Relaxed structures: Cmcm ZrSi2(001) on Fm-3m Cu(110)

3 cells of ZrSi2(001) on 9 of Cu(110), with [110] along [1-10]; the film is strained by +0.2% and −1.1% in the plane and +0.4% along its normal. The learned potential PET-MAD placed the film on the substrate, for up to three pairs of terminations. DFT then relaxed up to 6 Å on each side of the interface, with the rest of the substrate held and the rest of the film rigid, and the same atoms of each slab alone.

The interface (90 Cu, 42 Si and 21 Zr atoms), relaxed in r2SCAN+rVV10:
153
Lattice="-7.5718 0 0 -2.5239 -10.7081 0 0 0 38.4" pbc="T T F"
Cu -8.83 -8.925 7.128
Cu -6.306 -8.925 7.128
Cu -3.782 -8.925 7.128
Cu -8.83 -5.356 7.128
Cu -6.306 -5.356 7.128
Cu -3.782 -5.356 7.128
Cu -6.306 -1.787 7.128
Cu -3.782 -1.787 7.128
Cu -1.258 -1.787 7.128
Cu -7.568 -7.141 8.264
Cu -5.044 -7.141 8.264
Cu -2.52 -7.141 8.264
Cu -7.568 -3.571 8.264
Cu -5.044 -3.571 8.264
Cu -2.52 -3.571 8.264
Cu -7.568 -0.002 8.264
Cu -5.044 -0.002 8.264
Cu -2.52 -0.002 8.264
Cu -8.829 -8.923 9.561
Cu -6.305 -8.923 9.561
Cu -3.781 -8.923 9.561
Cu -8.829 -5.354 9.561
Cu -6.305 -5.354 9.561
Cu -3.781 -5.354 9.561
Cu -6.305 -1.784 9.561
Cu -3.781 -1.784 9.561
Cu -1.257 -1.784 9.561
Cu -7.57 -7.139 10.796
Cu -5.046 -7.139 10.796
Cu -2.523 -7.139 10.796
Cu -7.57 -3.57 10.796
Cu -5.046 -3.57 10.796
Cu -2.523 -3.57 10.796
Cu -7.57 0 10.796
Cu -5.046 0 10.796
Cu -2.523 0 10.796
Cu -8.834 -8.924 12.034
Cu -6.31 -8.924 12.034
Cu -3.786 -8.924 12.034
Cu -6.31 -5.354 12.034
Cu -3.786 -5.354 12.034
Cu -1.262 -5.354 12.034
Cu -6.31 -1.785 12.034
Cu -3.786 -1.785 12.034
Cu -1.262 -1.785 12.034
Cu -5.054 -10.7 13.29
Cu -2.534 -10.703 13.291
Cu -7.57 -7.146 13.274
Cu -5.04 -7.135 13.321
Cu -2.529 -7.143 13.31
Cu -7.572 -3.564 13.273
Cu -5.04 -3.573 13.316
Cu -2.534 -3.578 13.3
Cu -5.041 0.001 13.316
Cu -8.834 -8.945 14.544
Cu -6.298 -5.365 14.51
Cu -1.274 -5.367 14.524
Cu -6.307 -1.777 14.544
Cu -1.283 -1.79 14.51
Cu -6.295 -8.914 14.555
Cu -3.795 -8.918 14.57
Cu -3.782 -5.359 14.622
Cu -3.803 -1.774 14.57
Cu -7.589 -7.171 15.733
Cu -7.601 -3.598 15.726
Cu -2.523 -7.158 15.834
Cu -5.07 -3.574 15.849
Cu -2.571 -3.548 15.804
Cu -7.567 -0.038 15.78
Cu -2.52 -0.006 15.787
Cu -7.565 -10.693 15.897
Cu -4.988 -7.107 15.927
Cu -6.422 -5.413 16.942
Cu -6.245 -8.863 17.048
Cu -1.43 -5.329 17.04
Cu -6.248 -1.884 17.032
Cu -1.175 -1.846 17.018
Cu -8.86 -8.993 17.085
Cu -3.732 -8.988 17.095
Cu -3.781 -1.728 17.11
Cu -3.994 -5.163 17.305
Cu -7.886 -7.157 18.121
Cu -2.89 -7.047 18.242
Cu -7.531 -3.704 18.18
Cu -7.308 -0.17 18.221
Cu -2.309 -0.091 18.198
Cu -2.498 -3.458 18.267
Cu -5.041 -2.88 18.939
Cu -7 -9.862 19.068
Cu -5.762 -6.277 19.06
Si -5.772 -0.779 19.979
Zr -1.446 -5.455 20.146
Si -6.481 -4.266 20.135
Zr -2.302 -9.039 20.162
Si -7.253 -7.81 20.162
Zr -0.72 -1.925 20.172
Si -3.91 -6.764 20.314
Si -4.87 -10.305 20.364
Si -3.177 -3.2 20.385
Zr -6.972 -9.8 22.019
Si -4.406 -8.526 21.976
Si -8.731 -7.431 21.982
Zr -6.073 -6.223 22.034
Si -3.558 -4.976 21.996
Si -7.898 -3.876 21.997
Zr -5.283 -2.656 22.011
Si -2.769 -1.383 21.993
Si -7.056 -0.323 21.966
Zr -2.353 -9.05 23.85
Si -4.86 -10.312 23.871
Si -7.281 -7.821 23.854
Si -4.001 -6.754 23.885
Zr -1.508 -5.478 23.862
Si -6.442 -4.247 23.859
Si -3.173 -3.18 23.873
Zr -0.68 -1.904 23.853
Si -5.617 -0.687 23.85
Zr -6.922 -9.797 25.706
Si -4.428 -8.527 25.707
Si -8.757 -7.447 25.706
Zr -6.081 -6.228 25.706
Si -3.586 -4.957 25.707
Si -7.915 -3.878 25.706
Zr -5.24 -2.659 25.706
Si -2.745 -1.388 25.707
Si -7.074 -0.308 25.706
Si -4.863 -10.32 27.504
Zr -2.369 -9.046 27.523
Si -7.236 -7.833 27.546
Si -4.021 -6.751 27.504
Zr -1.527 -5.477 27.523
Si -6.395 -4.263 27.546
Si -3.18 -3.181 27.504
Zr -0.686 -1.907 27.523
Si -5.554 -0.694 27.546
Zr -6.936 -9.793 29.433
Si -4.423 -8.528 29.408
Si -8.711 -7.457 29.369
Zr -6.095 -6.224 29.433
Si -3.582 -4.959 29.408
Si -7.869 -3.887 29.369
Zr -5.254 -2.654 29.433
Si -2.741 -1.389 29.408
Si -7.028 -0.318 29.369
Si -4.783 -10.341 31.062
Zr -2.342 -9.046 31.131
Si -3.942 -6.772 31.062
Zr -1.5 -5.477 31.131
Si -3.1 -3.202 31.062
Zr -0.659 -1.908 31.131
Si -7.483 -7.753 31.363
Si -6.642 -4.184 31.363
Si -5.8 -0.615 31.363

The strained slab of Cmcm ZrSi2(001) alone (42 Si and 21 Zr atoms), relaxed in r2SCAN+rVV10:
63
Lattice="-7.5718 0 0 -2.5239 -10.7081 0 0 0 25.6" pbc="T T F"
Si -7.488 -7.769 7.154
Si -6.647 -4.199 7.154
Si -5.806 -0.63 7.154
Zr -2.336 -9.059 7.341
Zr -1.495 -5.49 7.341
Zr -0.654 -1.921 7.341
Si -4.822 -10.336 7.386
Si -3.98 -6.766 7.386
Si -3.139 -3.197 7.386
Si -4.439 -8.535 9.046
Si -3.598 -4.965 9.046
Si -2.757 -1.396 9.046
Zr -6.967 -9.787 9.061
Si -8.759 -7.456 9.115
Zr -6.126 -6.218 9.061
Si -7.918 -3.886 9.115
Zr -5.284 -2.649 9.061
Si -7.077 -0.317 9.115
Si -4.866 -10.317 10.948
Si -7.276 -7.824 10.941
Si -4.024 -6.747 10.948
Si -6.434 -4.254 10.941
Si -3.183 -3.178 10.948
Si -5.593 -0.685 10.941
Zr -2.361 -9.047 10.962
Zr -1.52 -5.477 10.962
Zr -0.678 -1.908 10.962
Zr -6.927 -9.796 12.802
Si -4.432 -8.525 12.803
Si -8.761 -7.446 12.802
Zr -6.085 -6.227 12.802
Si -3.591 -4.956 12.803
Si -7.92 -3.876 12.802
Zr -5.244 -2.657 12.802
Si -2.749 -1.386 12.803
Si -7.078 -0.307 12.802
Si -4.867 -10.319 14.6
Zr -2.373 -9.045 14.619
Si -7.241 -7.831 14.642
Si -4.026 -6.749 14.6
Zr -1.532 -5.475 14.619
Si -6.399 -4.262 14.642
Si -3.184 -3.18 14.6
Zr -0.69 -1.906 14.619
Si -5.558 -0.693 14.642
Zr -6.941 -9.792 16.529
Si -4.428 -8.527 16.504
Si -8.715 -7.455 16.465
Zr -6.099 -6.222 16.529
Si -3.586 -4.957 16.504
Si -7.874 -3.886 16.465
Zr -5.258 -2.653 16.529
Si -2.745 -1.388 16.504
Si -7.032 -0.317 16.465
Si -4.787 -10.34 18.158
Zr -2.346 -9.045 18.227
Si -3.946 -6.77 18.158
Zr -1.505 -5.476 18.227
Si -3.105 -3.201 18.158
Zr -0.663 -1.906 18.227
Si -7.488 -7.752 18.459
Si -6.646 -4.183 18.459
Si -5.805 -0.613 18.459
